Relaxed surfaces of BiAsIn2O6 (R3)

Miller indices refer to the conventional cell with roughly a = 5.3 Å, c = 19.3 Å. A slab's termination, or an adsorbate's site, needn't be the most stable one. Unless it was free, the lattice is the bulk crystal's, which may come from another functional.

A (0001) slab (2 As, 2 Bi, 4 In and 12 O atoms), relaxed in r2SCAN with the first 8 atoms held:
20
Lattice="5.3671 0 0 -2.6835 4.648 0 0 0 25.1385" pbc="T T F"
O 0.912 1.587 10.348
O -1.765 3.065 10.348
O 0.853 4.644 10.348
Bi 0 0 11.366
As 0 3.099 13.772
O -0.812 1.676 14.53
O 1.638 3.107 14.53
O -0.826 4.513 14.53
As 0 0 7.216
O 1.625 0.002 8.012
O 4.553 1.406 8.012
O 1.872 3.24 8.012
In 2.684 1.549 9.135
In 0 3.099 9.127
In 0 0 15.675
In 2.684 1.549 15.65
O 3.604 0.055 16.891
O 0.929 1.5 16.891
O 3.518 3.093 16.891
Bi 0 3.099 17.841
